Relaxed structures from a DFT study of SiHC(CH3)(NCH3)2 adsorbed on Co(0001)

They can include metastable forms and reference structures, such as a clean host or a free molecule. Learned potentials proposed many of the starting structures, and made any amorphous part.

A slab (C4Co64H10N2Si, net moment 103.2 μB), relaxed in rev-vdW-DF2 with the first 32 atoms held:
81
Lattice="9.913 0 0 -4.9565 8.5849 0 0 0 22.5" pbc="T T F"
Co 0 1.431 6
Co 2.478 1.431 6
Co 4.957 1.431 6
Co 7.435 1.431 6
Co -1.239 3.577 6
Co 1.239 3.577 6
Co 3.717 3.577 6
Co 6.196 3.577 6
Co -2.478 5.723 6
Co 0 5.723 6
Co 2.478 5.723 6
Co 4.957 5.723 6
Co -3.717 7.87 6
Co -1.239 7.87 6
Co 1.239 7.87 6
Co 3.717 7.87 6
Co 1.239 0.715 8.001
Co 3.717 0.715 8.001
Co 6.196 0.715 8.001
Co 8.674 0.715 8.001
Co 0 2.862 8.001
Co 2.478 2.862 8.001
Co 4.957 2.862 8.001
Co 7.435 2.862 8.001
Co -1.239 5.008 8.001
Co 1.239 5.008 8.001
Co 3.717 5.008 8.001
Co 6.196 5.008 8.001
Co -2.478 7.154 8.001
Co 0 7.154 8.001
Co 2.478 7.154 8.001
Co 4.957 7.154 8.001
Co 7.438 1.425 10.044
Co 1.244 3.566 10.04
Co 3.729 3.564 10.028
Co 6.21 3.559 10.045
Co -2.47 5.704 10.019
Co -0.006 5.727 10.013
Co 2.492 5.724 10.018
Co 4.968 5.71 10.026
Co -3.716 7.855 10.003
Co 1.246 7.871 10.036
Co 3.725 7.872 10.017
Co 0 1.435 10.068
Co 2.493 1.438 10.069
Co 4.946 1.415 10.067
Co -1.222 3.556 10.052
Co -1.239 7.895 10.056
Co 1.262 0.61 11.949
Co 1.234 5.092 11.923
Co -2.475 7.087 11.927
Co 6.172 0.721 11.993
Co 8.665 0.667 12.023
Co 7.466 2.841 12.001
Co 2.481 2.946 12.03
Co 4.955 2.857 11.984
Co -1.23 4.996 11.955
Co 3.733 5.019 11.954
Co 6.197 4.971 11.968
Co 4.937 7.128 11.95
Co 0.003 7.183 11.956
Co 2.485 7.178 11.968
Co 0.057 2.913 12.11
Co 3.656 0.753 12.177
N 2.203 0.617 13.682
N 1.392 2.909 13.699
Si -0.483 1.532 13.922
H -2.266 7.109 13.859
H 1.275 5.026 13.964
C 1.443 1.622 14.438
C -2.684 7.955 14.458
C 1.376 4.103 14.572
H -3.681 7.642 14.826
H -1.178 2.234 15.072
H 2.318 4.193 15.134
H 0.518 4.1 15.264
H -1.987 8.045 15.309
C 1.839 1.724 15.904
H 2.908 1.986 16.004
H 1.669 0.77 16.415
H 1.239 2.472 16.433

A slab (C4Co64H10N2Si, net moment 102.9 μB), relaxed in rev-vdW-DF2 with the first 32 atoms held:
81
Lattice="9.913 0 0 -4.9565 8.5849 0 0 0 22.5" pbc="T T F"
Co 0 1.431 6
Co 2.478 1.431 6
Co 4.957 1.431 6
Co 7.435 1.431 6
Co -1.239 3.577 6
Co 1.239 3.577 6
Co 3.717 3.577 6
Co 6.196 3.577 6
Co -2.478 5.723 6
Co 0 5.723 6
Co 2.478 5.723 6
Co 4.957 5.723 6
Co -3.717 7.87 6
Co -1.239 7.87 6
Co 1.239 7.87 6
Co 3.717 7.87 6
Co 1.239 0.715 8.001
Co 3.717 0.715 8.001
Co 6.196 0.715 8.001
Co 8.674 0.715 8.001
Co 0 2.862 8.001
Co 2.478 2.862 8.001
Co 4.957 2.862 8.001
Co 7.435 2.862 8.001
Co -1.239 5.008 8.001
Co 1.239 5.008 8.001
Co 3.717 5.008 8.001
Co 6.196 5.008 8.001
Co -2.478 7.154 8.001
Co 0 7.154 8.001
Co 2.478 7.154 8.001
Co 4.957 7.154 8.001
Co 0.003 1.425 10.029
Co 2.474 1.443 10.05
Co 4.962 1.42 10.037
Co 7.441 1.427 10.034
Co 3.717 3.522 9.982
Co -1.238 3.578 10.029
Co 6.195 3.575 10.033
Co -2.47 5.723 10.034
Co 2.433 5.742 10.015
Co 4.989 5.742 10.02
Co -3.716 7.867 10.04
Co -1.243 7.869 10.032
Co 1.252 7.868 10.042
Co 1.259 3.593 10.09
Co 0.012 5.706 10.063
Co 3.714 7.852 10.053
Co 3.702 4.963 11.776
Co -0.035 7.165 11.942
Co 1.24 0.73 11.961
Co 3.706 0.734 11.973
Co 6.196 0.725 11.961
Co 8.66 0.713 11.973
Co 4.982 2.85 11.976
Co -0.021 2.862 11.954
Co 7.444 2.851 11.972
Co -1.243 4.997 11.979
Co 6.237 4.962 12.035
Co -2.477 7.151 11.973
Co 2.534 2.904 12.106
Co 2.469 7.14 12.055
Co 4.947 7.208 12.061
Co 1.21 5.022 12.324
N 2.177 3.935 13.744
Si 4.793 5.539 13.66
N 1.978 6.244 13.733
H 4.732 7.214 13.717
H 0.804 2.408 14.23
H 0.458 7.643 14.172
C 2.839 5.172 14.297
C 1.347 3.221 14.739
C 1.131 6.952 14.709
H 0.598 3.878 15.214
H 0.506 6.262 15.301
H 1.746 7.563 15.394
H 1.974 2.76 15.521
C 3.009 5.177 15.819
H 3.665 4.345 16.11
H 3.499 6.11 16.135
H 2.066 5.084 16.378

A slab (C4Co64H10N2Si, net moment 102.4 μB), relaxed in rev-vdW-DF2 with the first 32 atoms held:
81
Lattice="9.913 0 0 -4.9565 8.5849 0 0 0 22.5" pbc="T T F"
Co 0 1.431 6
Co 2.478 1.431 6
Co 4.957 1.431 6
Co 7.435 1.431 6
Co -1.239 3.577 6
Co 1.239 3.577 6
Co 3.717 3.577 6
Co 6.196 3.577 6
Co -2.478 5.723 6
Co 0 5.723 6
Co 2.478 5.723 6
Co 4.957 5.723 6
Co -3.717 7.87 6
Co -1.239 7.87 6
Co 1.239 7.87 6
Co 3.717 7.87 6
Co 1.239 0.715 8.001
Co 3.717 0.715 8.001
Co 6.196 0.715 8.001
Co 8.674 0.715 8.001
Co 0 2.862 8.001
Co 2.478 2.862 8.001
Co 4.957 2.862 8.001
Co 7.435 2.862 8.001
Co -1.239 5.008 8.001
Co 1.239 5.008 8.001
Co 3.717 5.008 8.001
Co 6.196 5.008 8.001
Co -2.478 7.154 8.001
Co 0 7.154 8.001
Co 2.478 7.154 8.001
Co 4.957 7.154 8.001
Co 0.011 1.428 10.036
Co 4.963 1.44 10.008
Co 7.442 1.421 10.018
Co -1.231 3.572 10.018
Co 1.242 3.577 10.033
Co 6.196 3.586 10.034
Co -2.489 5.705 10.009
Co 0.008 5.731 10.018
Co 2.499 5.713 10.042
Co -1.245 7.871 10.032
Co 1.231 7.873 10.02
Co 3.734 7.854 10.043
Co 2.474 1.428 10.051
Co 3.714 3.594 10.056
Co 4.972 5.717 10.104
Co -3.737 7.875 10.06
Co 7.46 2.827 11.932
Co -1.205 5.007 11.928
Co 1.224 5.013 11.95
Co 2.417 7.189 11.922
Co 3.762 0.75 11.984
Co 6.187 0.733 11.954
Co 8.687 0.718 11.953
Co 0 2.863 11.985
Co 2.478 2.888 12.005
Co 4.951 2.86 11.955
Co -2.496 7.115 11.954
Co -0.037 7.166 11.988
Co 1.24 0.71 12.084
Co 3.701 5.042 12.089
Co 6.259 4.964 12.064
Co 4.915 7.145 12.105
H 1.182 2.148 12.997
Si -2.298 8.46 13.732
N 4.194 6.106 13.813
H 2.291 7.088 13.889
N 6.184 4.944 14.009
H -1.979 3.802 14.166
C 5.191 5.576 14.597
C 3.107 6.753 14.566
C 7.244 4.353 14.825
H 3.448 7.654 15.104
H -2.074 5.127 15.342
H 2.621 6.056 15.271
H 6.846 3.637 15.563
C 5.124 5.748 16.09
H 5.004 6.811 16.345
H 4.257 5.212 16.507
H 6.025 5.38 16.586
